Relaxed point defects in In2SnZnP4 (I-4)

Each is one defect in a periodic cell, named by the atoms that it adds and removes. Nearby atoms may have rearranged, and its site needn't be the most stable one. Unless it was free, the lattice is the bulk crystal's, which may come from another functional.

One interstitial Sn atom (In12P24Sn7Zn6, charge +4), loosely relaxed in r2SCAN:
49
Lattice="2.8926 -8.6778 -5.7679 2.8926 8.6778 -5.7679 8.6778 -2.8926 5.7679" pbc="T T T"
Zn 8.686 0 -8.621
In 5.777 -2.922 -8.358
P 4.339 1.301 -7.307
P 4.223 -4.485 -7.214
P 7.313 -1.319 -7.235
In 2.943 -8.401 -5.774
Sn 11.56 0.012 -5.762
Sn 5.782 -5.769 -5.715
In 8.638 -2.903 -5.743
Sn 5.774 -0.032 -5.736
In 8.69 2.851 -5.742
P 12.941 -4.357 -4.373
P 4.375 4.322 -4.353
P 10.251 -1.559 -4.293
P 4.423 -1.544 -4.251
P 7.126 1.492 -4.254
P 4.471 -7.254 -4.179
P 7.141 -4.274 -4.239
In 8.579 -0.175 -3.015
In 2.982 0.084 -3.005
In 2.908 -5.762 -2.855
Zn 5.805 -2.89 -2.878
In 8.609 -5.796 -2.846
Zn 11.472 -2.847 -2.762
Zn 5.813 2.752 -2.789
P 7.075 4.316 -1.582
P 10.153 -9.984 -1.53
P 7.15 -7.342 -1.468
P 4.475 -4.293 -1.519
P 10.171 -4.309 -1.493
P 7.159 -1.557 -1.474
P 1.464 -1.518 -1.455
P 4.348 1.522 -1.461
P 10.063 1.507 -1.499
In 11.543 -5.8 0.035
Sn 3.166 -2.873 0.011
Sn 8.66 -2.946 -0.021
In 11.491 -0.284 -0.049
In 5.784 -0.01 -0.001
Sn 8.37 2.867 -0.03
Sn 11.549 2.871 -0.009
P 10.046 -7.212 1.529
P 7.287 -4.39 1.507
P 9.947 -1.437 1.54
P 4.299 -1.344 1.579
P 7.233 1.368 1.558
Zn 8.666 -5.79 2.734
In 5.813 -2.886 2.896
Zn 8.659 0.03 2.873

One interstitial Sn atom (In12P24Sn7Zn6, charge +2), loosely relaxed in r2SCAN:
49
Lattice="2.8926 -8.6778 -5.7679 2.8926 8.6778 -5.7679 8.6778 -2.8926 5.7679" pbc="T T T"
In 5.987 -2.696 -8.397
P 4.474 1.192 -7.43
P 4.283 -4.399 -7.22
P 7.474 -1.208 -7.137
In 3.095 2.656 -6.037
Sn 5.828 -5.808 -5.775
In 8.698 -2.863 -5.656
Sn 5.847 0.013 -5.688
Sn 11.535 0.011 -5.723
In 2.914 8.626 -5.736
P 4.455 -7.291 -4.3
P 12.918 -4.352 -4.267
P 4.436 -1.498 -4.257
P 4.373 4.283 -4.313
P 7.127 -4.279 -4.247
P 10.24 -1.494 -4.184
P 7.165 1.553 -4.221
Zn 5.853 -8.606 -2.925
In 2.97 -5.76 -2.945
In 8.665 -5.755 -2.852
Zn 11.567 -2.963 -2.899
Zn 5.764 -2.899 -2.874
In 2.912 -0.018 -2.855
In 8.66 -0.004 -2.86
Zn 5.717 2.894 -2.944
P 7 4.397 -1.638
P 7.196 -7.305 -1.492
P 4.395 -4.254 -1.496
P 10.179 -4.241 -1.491
P 1.371 -1.536 -1.528
P 7.156 -1.544 -1.515
P 4.407 1.546 -1.535
P 10.169 1.536 -1.494
P 10.065 -10.15 -1.395
Sn 8.488 3.071 -0.21
In 5.787 -5.78 -0.007
In 11.527 -5.747 0.047
Sn 2.879 -2.882 -0.038
Sn 8.634 -2.912 -0.023
In 5.766 -0.013 -0.048
P 10.032 -7.182 1.527
P 7.303 -4.395 1.513
P 4.223 -1.36 1.462
P 10.057 -1.429 1.47
Sn 10.132 1.348 1.497
P 7.271 1.441 1.454
In 5.746 -2.862 2.796
Zn 8.669 -5.784 2.874
Zn 8.478 -0.159 3.048

One interstitial Sn atom (In12P24Sn7Zn6, charge +3, atomic moments summing to 0.6 μB), loosely relaxed in r2SCAN:
49
Lattice="2.8926 -8.6778 -5.7679 2.8926 8.6778 -5.7679 8.6778 -2.8926 5.7679" pbc="T T T"
Zn 8.686 -0.007 -8.633
In 5.792 2.907 -8.624
In 5.764 -2.908 -8.379
P 4.315 1.295 -7.319
P 4.227 -4.48 -7.211
P 7.319 -1.328 -7.235
In 2.929 -8.436 -5.769
Sn 5.777 -0.023 -5.755
Sn 11.558 0.008 -5.756
Sn 5.79 -5.777 -5.723
In 8.654 -2.903 -5.743
In 8.687 2.846 -5.746
P 12.897 -4.311 -4.305
P 4.432 -1.534 -4.266
P 10.227 -1.535 -4.277
P 7.109 1.501 -4.261
P 4.413 4.279 -4.301
P 4.466 -7.259 -4.191
P 7.146 -4.278 -4.244
In 8.571 -0.129 -2.986
In 2.981 0.068 -2.976
Zn 5.801 -2.894 -2.89
In 8.703 5.777 -2.863
In 8.621 -5.794 -2.845
Zn 11.479 -2.872 -2.816
Zn 5.789 2.796 -2.823
P 7.088 4.298 -1.566
P 10.153 -9.991 -1.524
P 7.156 -7.345 -1.475
P 4.471 -4.297 -1.524
P 10.166 -4.291 -1.49
P 7.148 -1.562 -1.481
P 1.481 -1.502 -1.491
P 4.369 1.529 -1.464
P 10.062 1.484 -1.526
In 11.54 -5.793 0.032
Sn 3.138 -2.895 0.008
Sn 8.656 -2.934 -0.012
In 11.515 -0.251 -0.042
In 5.778 -0.018 0.002
Sn 8.402 2.87 -0.022
Sn 11.548 2.882 0.018
P 10.044 -7.206 1.526
P 7.289 -4.398 1.504
P 9.968 -1.433 1.536
P 4.294 -1.365 1.572
P 7.242 1.364 1.555
Zn 8.67 -5.789 2.763
Zn 8.667 0.022 2.872

One interstitial Sn atom (In12P24Sn7Zn6, charge +1, atomic moments summing to 0.6 μB), relaxed in r2SCAN:
49
Lattice="2.8926 -8.6778 -5.7679 2.8926 8.6778 -5.7679 8.6778 -2.8926 5.7679" pbc="T T T"
In 5.994 -2.736 -8.387
P 4.507 1.133 -7.429
P 4.297 -4.409 -7.219
P 7.458 -1.216 -7.113
In 3.099 2.599 -6.079
Sn 5.819 -5.807 -5.752
In 2.882 -2.893 -5.701
Sn 5.847 0.006 -5.663
Sn 11.561 -0.011 -5.715
In 8.678 2.882 -5.745
In 2.904 8.612 -5.73
In 8.658 -2.837 -5.601
P 4.338 4.283 -4.375
P 4.451 -7.308 -4.283
P 12.925 -4.399 -4.291
P 7.129 -4.297 -4.205
P 4.433 -1.497 -4.229
P 10.263 -1.512 -4.165
P 7.164 1.541 -4.18
Zn 5.668 2.92 -2.974
Zn 5.848 -8.623 -2.899
In 2.969 -5.779 -2.921
Zn 11.592 -3.019 -2.897
Zn 5.77 -2.896 -2.854
In 2.895 0.003 -2.861
Zn 11.564 2.877 -2.863
In 8.69 -5.783 -2.839
In 8.696 -0.012 -2.821
P 6.806 4.564 -1.728
P 7.202 -7.317 -1.466
P 4.406 -4.265 -1.484
P 10.194 -4.273 -1.464
P 7.177 -1.56 -1.493
P 1.382 -1.534 -1.524
P 10.226 1.495 -1.453
P 4.397 1.559 -1.534
P 10.108 -10.124 -1.426
Sn 8.386 3.169 -0.387
In 5.79 0.013 -0.057
Sn 2.886 -2.885 -0.034
Sn 8.652 -2.939 0.012
Sn 10.112 1.47 1.33
P 4.23 -1.327 1.437
P 7.288 1.474 1.424
P 10.062 -1.415 1.453
P 10.036 -7.192 1.552
P 7.288 -4.407 1.551
In 5.723 -2.828 2.805
Zn 8.544 -0.107 3.013

One interstitial In atom (In13P24Sn6Zn6, charge +3), loosely relaxed in r2SCAN:
49
Lattice="2.8926 -8.6778 -5.7679 2.8926 8.6778 -5.7679 8.6778 -2.8926 5.7679" pbc="T T T"
In 5.791 -2.845 -8.627
Zn 8.666 0.016 -8.645
P 4.322 -4.399 -7.265
P 7.289 -1.321 -7.268
P 4.322 1.362 -7.307
In 8.667 -2.845 -5.79
Sn 5.779 0 -5.783
In 8.667 2.873 -5.782
In 2.932 -8.618 -5.748
Sn 5.792 -5.75 -5.749
In 2.918 -2.926 -5.746
In 3.138 2.896 -5.731
P 4.471 -7.261 -4.258
P 7.181 -4.251 -4.27
P 4.434 -1.492 -4.269
P 10.253 -1.513 -4.301
P 7.092 1.539 -4.285
P 12.982 -4.183 -4.208
P 4.47 4.35 -4.198
In 8.687 0.019 -3.119
In 2.949 -5.772 -2.886
Zn 5.736 -2.937 -2.949
Zn 11.562 -2.849 -2.867
Zn 5.81 2.92 -2.875
In 8.584 -5.731 -2.789
In 2.981 -0.082 -2.774
P 10.192 -10.035 -1.497
P 7.169 -7.344 -1.488
P 10.248 -4.299 -1.526
P 4.422 -4.231 -1.486
P 1.377 -1.536 -1.464
P 4.388 1.6 -1.525
P 7.152 4.325 -1.537
P 7.22 -1.547 -1.442
P 10.157 1.563 -1.441
Sn 8.716 -8.66 -0.007
Sn 8.71 -3.132 0.037
Sn 2.917 -2.884 0.008
In 5.595 0.045 0.037
In 8.701 0.003 -0.027
Sn 8.678 3.159 0.022
P 10.067 -7.19 1.52
P 10.075 -1.461 1.519
P 7.329 1.488 1.503
P 7.276 -4.472 1.565
P 4.23 -1.395 1.553
Zn 8.78 -5.766 2.844
In 5.811 -2.86 2.883
Zn 8.709 0.006 3.006

One interstitial In atom (In13P24Sn6Zn6, charge +1), loosely relaxed in r2SCAN:
49
Lattice="2.8926 -8.6778 -5.7679 2.8926 8.6778 -5.7679 8.6778 -2.8926 5.7679" pbc="T T T"
In 5.78 -0.049 -11.48
In 5.982 -2.689 -8.378
P 4.465 1.191 -7.412
P 4.284 -4.398 -7.22
P 7.476 -1.193 -7.102
In 3.055 2.679 -6.036
Sn 5.81 -5.788 -5.76
In 8.661 2.907 -5.751
Sn 5.836 0.023 -5.679
Sn 11.536 0.013 -5.71
In 8.69 -2.849 -5.636
P 4.444 -7.283 -4.283
P 4.337 4.303 -4.312
P 12.932 -4.368 -4.233
P 7.12 -4.269 -4.224
P 4.42 -1.486 -4.244
P 10.239 -1.488 -4.162
P 7.142 1.561 -4.199
Zn 5.675 2.919 -2.954
Zn 5.842 -8.596 -2.899
In 2.951 -5.757 -2.926
In 8.666 -5.764 -2.855
Zn 11.574 -2.971 -2.889
Zn 5.754 -2.882 -2.863
In 2.875 -0.003 -2.861
Zn 11.528 2.889 -2.861
In 8.655 0.009 -2.839
P 6.934 4.437 -1.656
P 7.189 -7.29 -1.467
P 4.383 -4.24 -1.484
P 10.171 -4.246 -1.48
P 1.357 -1.53 -1.508
P 7.15 -1.54 -1.494
P 10.145 1.541 -1.462
P 4.379 1.56 -1.534
P 10.08 -10.123 -1.399
Sn 8.456 3.107 -0.212
In 11.537 -5.763 0.049
Sn 2.865 -2.875 -0.012
Sn 8.636 -2.913 0.002
In 5.76 0.02 -0.044
P 10.016 -7.166 1.547
P 7.282 -4.386 1.536
P 10.044 -1.407 1.467
P 4.218 -1.333 1.465
P 7.27 1.439 1.462
In 10.133 1.42 1.466
In 5.723 -2.838 2.822
Zn 8.513 -0.142 3.004

One interstitial In atom (In13P24Sn6Zn6, charge +2, atomic moments summing to 0.6 μB), relaxed in r2SCAN:
49
Lattice="2.8926 -8.6778 -5.7679 2.8926 8.6778 -5.7679 8.6778 -2.8926 5.7679" pbc="T T T"
In 5.793 -2.852 -8.628
P 4.318 -4.402 -7.265
P 7.294 -1.325 -7.264
P 4.321 1.361 -7.295
In 2.937 -8.63 -5.752
Sn 5.802 -5.755 -5.76
In 2.913 -2.912 -5.76
In 8.668 -2.855 -5.781
Sn 5.779 -0.006 -5.777
In 8.668 2.884 -5.773
In 3.11 2.894 -5.726
P 4.469 -7.258 -4.261
P 7.157 -4.243 -4.264
P 4.433 -1.502 -4.268
P 10.254 -1.508 -4.302
P 7.095 1.54 -4.287
P 12.981 -4.186 -4.207
P 4.472 4.333 -4.191
In 8.687 0.021 -3.1
Zn 5.776 -8.656 -2.872
In 2.939 -5.773 -2.887
Zn 5.738 -2.925 -2.934
Zn 11.562 -2.85 -2.86
Zn 5.812 2.908 -2.857
In 8.59 -5.723 -2.814
In 2.969 -0.083 -2.792
P 10.2 -10.033 -1.495
P 7.167 -7.329 -1.483
P 10.227 -4.285 -1.525
P 4.412 -4.234 -1.488
P 7.184 -1.561 -1.497
P 1.392 -1.547 -1.458
P 4.395 1.577 -1.515
P 10.2 1.583 -1.484
P 7.16 4.318 -1.525
Sn 8.714 -8.657 -0.01
Sn 8.705 -3.085 0.029
Sn 2.914 -2.894 0.02
In 5.62 0.027 0.03
In 8.702 0.008 -0.036
Sn 8.689 3.123 0.026
P 10.069 -7.182 1.513
P 10.105 -1.462 1.548
P 7.298 1.49 1.533
P 7.29 -4.454 1.557
P 4.232 -1.395 1.554
Zn 8.771 -5.758 2.848
In 5.813 -2.862 2.887
Zn 8.705 0.013 2.982

P in place of one Zn atom (In12P25Sn6Zn5, charge +3), relaxed in r2SCAN:
48
Lattice="2.8926 -8.6778 -5.7679 2.8926 8.6778 -5.7679 8.6778 -2.8926 5.7679" pbc="T T T"
In 5.718 -2.86 -8.563
P 4.235 -4.448 -7.284
P 7.272 -1.298 -7.273
P 4.284 1.37 -7.319
Sn 5.772 -5.705 -5.772
In 8.581 -2.86 -5.755
Sn 5.695 0.005 -5.776
In 2.889 2.793 -5.757
P 4.458 -7.289 -4.319
P 12.916 -4.281 -4.297
P 4.425 -1.536 -4.274
P 10.188 -1.506 -4.297
P 7.145 -4.285 -4.246
P 7.085 1.587 -4.172
P 4.501 4.222 -4.172
Zn 5.778 -8.64 -2.895
In 2.921 -5.783 -2.932
Zn 5.794 -2.884 -2.89
Zn 11.544 -2.902 -2.903
In 2.886 -0.048 -2.948
P 5.79 2.901 -2.882
In 8.649 -5.789 -2.84
In 8.734 -0.029 -2.792
P 4.477 1.605 -1.59
P 7.1 4.2 -1.582
P 10.14 -10.065 -1.496
P 7.131 -7.325 -1.468
P 4.415 -4.26 -1.53
P 10.184 -4.258 -1.513
P 7.185 -1.559 -1.504
P 1.418 -1.55 -1.47
P 10.244 1.537 -1.462
Sn 8.67 -8.672 -0.002
In 11.534 -5.8 -0.004
In 5.821 -5.706 -0.004
Sn 2.989 -2.884 -0.021
Sn 8.697 -2.919 -0.005
In 5.875 -0.011 -0.001
Sn 8.681 2.814 0.026
P 10.03 -7.188 1.51
P 7.349 -4.401 1.531
P 10.018 -1.411 1.529
P 4.25 -1.332 1.485
P 7.293 1.391 1.543
In 5.802 -2.853 2.786
Zn 8.722 -5.789 2.894
Zn 8.64 -0.041 2.888
In 8.68 -2.891 5.751

P in place of one Zn atom (In12P25Sn6Zn5, charge +2, atomic moments summing to 0.5 μB), loosely relaxed in r2SCAN:
48
Lattice="2.8926 -8.6778 -5.7679 2.8926 8.6778 -5.7679 8.6778 -2.8926 5.7679" pbc="T T T"
In 5.732 -2.846 -8.62
P 4.277 -4.444 -7.28
P 7.276 -1.314 -7.27
P 4.285 1.367 -7.299
Sn 5.797 -5.735 -5.765
In 8.6 -2.887 -5.769
Sn 5.724 0.006 -5.764
Sn 11.551 0.003 -5.772
P 4.448 -7.289 -4.308
P 12.909 -4.26 -4.293
P 4.434 -1.527 -4.265
P 10.198 -1.529 -4.299
P 4.41 4.354 -4.284
P 7.15 -4.287 -4.238
P 7.132 1.523 -4.159
Zn 5.776 -8.647 -2.888
In 2.912 -5.788 -2.916
Zn 5.787 -2.896 -2.873
Zn 11.549 -2.899 -2.894
In 2.908 -0.002 -2.95
P 5.791 2.855 -2.862
In 8.662 -5.791 -2.838
In 8.731 -0.052 -2.815
P 10.129 -10.054 -1.512
P 7.126 -7.313 -1.469
P 10.198 -4.264 -1.501
P 4.384 -4.246 -1.512
P 7.193 -1.571 -1.493
P 1.397 -1.492 -1.53
P 4.494 1.53 -1.51
P 10.216 1.547 -1.506
P 7.122 4.155 -1.545
Sn 2.909 -2.839 -0.05
In 11.563 -5.811 0.003
In 5.785 -5.716 0.008
Sn 8.711 -2.914 0.005
In 5.876 -0.052 0.048
In 11.574 -0.022 -0.015
Sn 8.696 2.821 0.031
P 10.031 -7.192 1.504
P 7.333 -4.392 1.516
P 4.229 -1.364 1.5
P 10.043 -1.377 1.504
P 7.315 1.385 1.554
In 5.769 -2.888 2.815
Zn 8.709 -5.776 2.87
Zn 8.667 -0.036 2.902
In 8.668 -2.878 5.742

P in place of one In atom (In11P25Sn6Zn6, charge +2), relaxed in r2SCAN:
48
Lattice="2.8926 -8.6778 -5.7679 2.8926 8.6778 -5.7679 8.6778 -2.8926 5.7679" pbc="T T T"
In 5.782 -2.899 -8.648
Zn 8.687 0.012 -8.583
P 4.441 1.533 -7.446
P 4.273 -4.433 -7.271
P 7.299 -1.376 -7.273
In 8.693 -2.911 -5.776
Sn 5.852 0.041 -5.808
In 8.666 2.826 -5.796
Sn 5.708 5.763 -5.795
Sn 5.77 -5.722 -5.728
In 2.961 -2.895 -5.74
In 14.402 -2.879 -5.726
Sn 11.616 -0.076 -5.73
P 12.921 -4.311 -4.256
P 4.432 -1.421 -4.295
P 4.411 4.266 -4.259
P 7.175 -4.28 -4.239
P 10.193 -1.517 -4.248
P 7.119 1.523 -4.241
P 4.268 -7.118 -4.082
Zn 5.756 -2.9 -2.974
P 2.899 -5.781 -2.874
In 8.75 -5.767 -2.877
Zn 11.604 -2.874 -2.926
In 2.876 0.031 -2.888
In 8.616 -0.042 -2.884
In 8.672 5.762 -2.893
Zn 5.742 2.89 -2.844
Zn 11.561 2.883 -2.828
P 4.238 -4.401 -1.68
P 10.207 -10.044 -1.53
P 7.268 -7.322 -1.472
P 10.247 -4.233 -1.464
P 7.1 -1.585 -1.497
P 1.362 -1.484 -1.487
P 10.133 1.514 -1.536
P 7.169 4.239 -1.511
P 4.339 1.535 -1.448
Sn 8.676 -2.892 -0.018
In 5.768 -0.003 0.012
In 11.571 0.058 -0.046
Sn 8.664 2.881 -0.013
P 7.32 -4.427 1.456
P 4.214 -1.409 1.479
P 10.063 -1.382 1.45
P 7.323 1.38 1.494
P 10.224 -7.332 1.687
Zn 8.703 0.002 2.844

P in place of one In atom (In11P25Sn6Zn6, charge +1, atomic moments summing to 0.5 μB), loosely relaxed in r2SCAN:
48
Lattice="2.8926 -8.6778 -5.7679 2.8926 8.6778 -5.7679 8.6778 -2.8926 5.7679" pbc="T T T"
In 5.759 0.028 -11.483
In 5.783 -2.906 -8.638
Zn 8.702 -0.014 -8.608
P 4.437 1.483 -7.387
P 4.274 -4.436 -7.254
P 7.301 -1.377 -7.267
In 8.697 -2.905 -5.766
Sn 5.827 0.017 -5.788
In 8.652 2.845 -5.804
Sn 5.726 5.758 -5.806
Sn 5.771 -5.76 -5.723
In 2.915 -2.889 -5.747
Sn 11.606 -0.012 -5.732
P 12.931 -4.302 -4.251
P 4.422 -1.46 -4.278
P 10.213 -1.503 -4.255
P 4.417 4.27 -4.26
P 7.165 -4.281 -4.246
P 7.131 1.509 -4.246
P 4.361 -7.203 -4.111
P 2.887 -5.792 -2.91
In 8.731 -5.766 -2.877
Zn 5.739 -2.925 -2.941
Zn 11.62 -2.855 -2.908
In 2.88 0.019 -2.885
In 8.64 -0.034 -2.88
Zn 5.76 2.887 -2.858
Zn 11.542 2.909 -2.863
In 8.675 5.776 -2.89
P 4.243 -4.398 -1.652
P 10.196 -10.033 -1.505
P 7.23 -7.318 -1.496
P 10.234 -4.217 -1.487
P 7.114 -1.581 -1.507
P 1.359 -1.493 -1.492
P 4.358 1.535 -1.467
P 10.152 1.524 -1.523
P 7.175 4.24 -1.507
Sn 8.675 -2.891 -0.014
In 5.774 -0.006 0.005
In 11.587 0.031 -0.044
Sn 8.673 2.884 -0.002
P 7.299 -4.409 1.458
P 4.228 -1.419 1.474
P 10.059 -1.382 1.464
P 7.323 1.38 1.501
P 10.117 -7.211 1.618
Zn 8.698 -0.003 2.866

Zn in place of one P atom (In12P23Sn6Zn7, charge +1), loosely relaxed in r2SCAN:
48
Lattice="2.8926 -8.6778 -5.7679 2.8926 8.6778 -5.7679 8.6778 -2.8926 5.7679" pbc="T T T"
In 5.763 -2.943 -8.669
In 5.598 2.868 -8.597
Zn 8.858 -0.251 -8.431
P 7.225 -1.372 -7.272
P 4.339 -4.461 -7.229
P 4.203 1.297 -7.236
In 2.962 -2.877 -5.792
In 8.748 -2.849 -5.792
Sn 5.944 -5.752 -5.708
In 14.267 -2.96 -5.652
Sn 5.771 0.013 -5.734
Zn 4.519 -7.382 -4.33
P 7.25 -4.168 -4.271
P 10.246 -1.456 -4.288
P 7.172 1.508 -4.283
P 4.429 4.281 -4.297
P 12.807 -4.387 -4.218
P 4.418 -1.481 -4.232
In 8.709 -5.744 -2.927
Zn 5.803 -2.882 -2.906
Zn 11.507 -2.918 -2.893
In 8.679 -0.01 -2.894
In 2.908 0.059 -2.856
Zn 5.825 2.92 -2.947
P 7.176 -7.279 -1.554
P 4.372 -4.285 -1.592
P 4.473 1.593 -1.551
P 10.193 -10.009 -1.489
P 10.18 -4.264 -1.48
P 1.359 -1.45 -1.469
P 7.178 -1.54 -1.504
P 10.176 1.538 -1.52
P 7.18 4.274 -1.543
Sn 2.846 -2.907 -0.06
Sn 8.69 -8.63 -0.016
In 5.76 -5.778 -0.036
Sn 8.689 -2.885 -0.004
In 5.802 0.033 -0.048
In 11.529 0.012 0.012
Sn 8.625 2.852 -0.034
P 4.226 -1.377 1.424
P 10.055 -7.128 1.481
P 7.306 -4.386 1.467
P 10.026 -1.382 1.517
P 7.306 1.364 1.514
Zn 8.657 -5.729 2.913
In 5.806 -2.872 2.876
Zn 8.71 0.021 2.913

Zn in place of one P atom (In12P23Sn6Zn7, charge +3), relaxed in r2SCAN:
48
Lattice="2.8926 -8.6778 -5.7679 2.8926 8.6778 -5.7679 8.6778 -2.8926 5.7679" pbc="T T T"
In 5.792 -2.949 -8.637
In 5.531 3.118 -8.402
Zn 8.894 -0.247 -8.309
P 4.264 -4.448 -7.263
P 4.262 1.314 -7.268
P 7.233 -1.391 -7.243
In 2.919 -2.852 -5.818
Sn 5.694 -5.823 -5.718
In 8.635 -2.923 -5.734
Sn 5.804 0.022 -5.737
Sn 11.54 0.021 -5.713
In 8.669 2.879 -5.728
Sn 5.787 5.676 -5.72
P 4.442 -1.506 -4.285
P 10.196 -1.511 -4.262
P 7.09 -4.323 -4.242
P 12.909 -4.312 -4.199
P 7.16 1.504 -4.237
P 4.412 4.228 -4.238
In 2.966 0.066 -2.997
In 8.69 -5.764 -2.906
Zn 5.796 -2.866 -2.91
Zn 11.53 -2.888 -2.897
In 8.708 0.011 -2.879
Zn 5.833 2.904 -2.887
In 8.681 5.806 -2.841
P 10.159 -9.938 -1.523
P 7.203 -7.271 -1.477
P 4.441 -4.242 -1.506
P 10.174 -4.242 -1.518
P 7.196 -1.541 -1.537
P 4.399 1.565 -1.499
P 10.204 1.569 -1.504
P 7.161 4.284 -1.498
P 1.503 -1.453 -1.429
In 5.9 0.053 -0.08
In 11.292 5.655 -0.14
Sn 8.684 -2.883 -0.024
In 11.538 -0.002 -0.002
Sn 8.672 2.901 -0.019
Zn 2.608 0.216 0.241
P 4.202 -1.298 1.423
P 10.041 -7.096 1.482
P 7.294 -4.334 1.495
P 10.013 -1.382 1.497
P 7.329 1.419 1.5
Zn 8.628 -5.717 2.881
Zn 8.7 0.038 2.85

Zn in place of one P atom (In12P23Sn6Zn7, charge -1), loosely relaxed in r2SCAN:
48
Lattice="2.8926 -8.6778 -5.7679 2.8926 8.6778 -5.7679 8.6778 -2.8926 5.7679" pbc="T T T"
In 5.725 -2.878 -8.71
In 5.951 2.73 -8.497
Zn 8.763 -0.065 -8.332
P 4.318 -4.427 -7.285
P 7.217 -1.381 -7.242
P 4.217 1.35 -7.218
Sn 5.831 -5.853 -5.777
In 2.921 -2.94 -5.754
In 8.702 -2.877 -5.762
In 2.907 8.646 -5.782
Sn 5.738 0.007 -5.739
Zn 4.459 -7.408 -4.301
P 12.853 -4.296 -4.325
P 7.182 -4.248 -4.303
P 10.229 -1.488 -4.265
P 7.17 1.508 -4.297
P 4.411 4.325 -4.303
P 4.417 -1.51 -4.242
Zn 5.814 2.931 -2.975
In 8.678 -5.756 -2.923
Zn 5.802 -2.914 -2.9
Zn 11.56 -2.919 -2.877
In 2.887 0.015 -2.882
In 8.666 -0.01 -2.893
P 1.347 -1.563 -1.602
P 4.459 1.581 -1.621
P 7.158 4.296 -1.563
P 10.168 -10.037 -1.536
P 10.186 -4.28 -1.48
P 7.166 -1.543 -1.499
P 10.155 1.54 -1.527
P 7.246 -7.273 -1.431
P 4.401 -4.189 -1.446
In 5.752 0.046 -0.06
Sn 8.765 -8.683 0.04
In 5.797 -5.736 0.007
Sn 8.688 -2.89 0
Sn 2.836 -2.827 -0.043
In 11.527 0.022 0.011
Sn 8.626 2.897 -0.042
P 7.321 -4.368 1.521
P 10.011 -1.372 1.518
P 4.126 -1.238 1.479
P 7.286 1.384 1.474
P 10.161 -7.27 1.577
Zn 8.694 -5.854 2.826
In 5.743 -2.803 2.842
Zn 8.661 0.035 2.899

Zn in place of one P atom (In12P23Sn6Zn7, charge -3), loosely relaxed in r2SCAN:
48
Lattice="2.8926 -8.6778 -5.7679 2.8926 8.6778 -5.7679 8.6778 -2.8926 5.7679" pbc="T T T"
In 5.747 -2.837 -8.681
Zn 8.768 -0.143 -8.601
P 4.298 -4.384 -7.305
P 4.247 1.393 -7.252
P 7.31 -1.408 -7.238
In 2.9 -2.903 -5.775
Sn 5.789 0.017 -5.81
In 3.008 -8.552 -5.684
Sn 5.673 -5.891 -5.694
In 8.687 -2.907 -5.713
P 7.155 -4.292 -4.28
P 12.901 -4.252 -4.325
P 4.442 -1.484 -4.284
P 10.246 -1.475 -4.266
P 7.164 1.521 -4.299
P 4.413 4.321 -4.278
Zn 4.535 -7.405 -4.057
In 2.95 -5.831 -2.995
In 8.614 -5.811 -2.886
Zn 5.793 -2.918 -2.897
Zn 11.574 -2.9 -2.874
In 2.903 0.004 -2.875
In 8.685 0.009 -2.905
Zn 5.796 2.907 -2.922
P 4.408 1.581 -1.555
P 10.173 -10.039 -1.52
P 7.171 -7.388 -1.494
P 10.158 -4.264 -1.515
P 4.349 -4.222 -1.51
P 1.362 -1.519 -1.534
P 7.168 -1.519 -1.516
P 10.158 1.553 -1.494
P 7.177 4.268 -1.518
In 5.772 -5.78 -0.092
Sn 8.752 -8.626 0.019
Sn 2.886 -2.852 -0.029
Sn 8.676 -2.886 -0.014
In 5.722 0.019 -0.032
In 11.549 0.002 0.02
Sn 8.635 2.899 0.021
P 7.319 -4.424 1.451
P 4.304 -1.445 1.507
P 10.002 -1.381 1.524
P 7.268 1.372 1.49
P 10.052 -7.113 1.56
Zn 8.668 -5.77 2.877
In 5.835 -2.911 2.865
Zn 8.646 0.041 2.914

Zn in place of one P atom (In12P23Sn6Zn7, charge +2, atomic moments summing to 0.6 μB), relaxed in r2SCAN:
48
Lattice="2.8926 -8.6778 -5.7679 2.8926 8.6778 -5.7679 8.6778 -2.8926 5.7679" pbc="T T T"
In 5.781 -2.928 -8.682
In 5.611 2.968 -8.525
Zn 8.889 -0.254 -8.376
P 4.3 -4.44 -7.265
P 7.225 -1.374 -7.261
P 4.234 1.31 -7.259
Sn 5.916 -5.705 -5.807
In 2.938 -2.862 -5.798
In 8.722 -2.874 -5.784
In 8.654 2.9 -5.766
Sn 5.753 5.78 -5.779
Sn 5.775 0.019 -5.733
Zn 4.521 -7.423 -4.292
P 7.195 -4.218 -4.252
P 4.422 -1.491 -4.253
P 10.219 -1.475 -4.275
P 7.153 1.509 -4.261
P 4.424 4.268 -4.288
P 12.848 -4.347 -4.226
In 8.712 -5.761 -2.918
Zn 5.793 -2.869 -2.9
Zn 11.522 -2.9 -2.898
In 2.904 0.038 -2.896
In 8.673 -0.005 -2.885
Zn 5.812 2.922 -2.922
Zn 11.546 2.933 -2.866
P 10.185 -9.989 -1.506
P 7.186 -7.27 -1.515
P 10.181 -4.251 -1.503
P 4.398 -4.249 -1.537
P 1.399 -1.493 -1.498
P 7.176 -1.54 -1.507
P 10.182 1.538 -1.524
P 4.443 1.552 -1.541
P 7.178 4.269 -1.53
Sn 8.679 -8.652 0.01
Sn 8.685 -2.888 -0.013
In 5.817 0.024 -0.035
In 11.533 0.01 0
Sn 8.646 2.862 -0.036
In 11.368 5.654 -0.044
P 10.057 -7.132 1.475
P 7.315 -4.382 1.48
P 4.233 -1.354 1.453
P 10.029 -1.388 1.502
P 7.319 1.379 1.503
In 5.797 -2.879 2.878
Zn 8.704 0.013 2.878
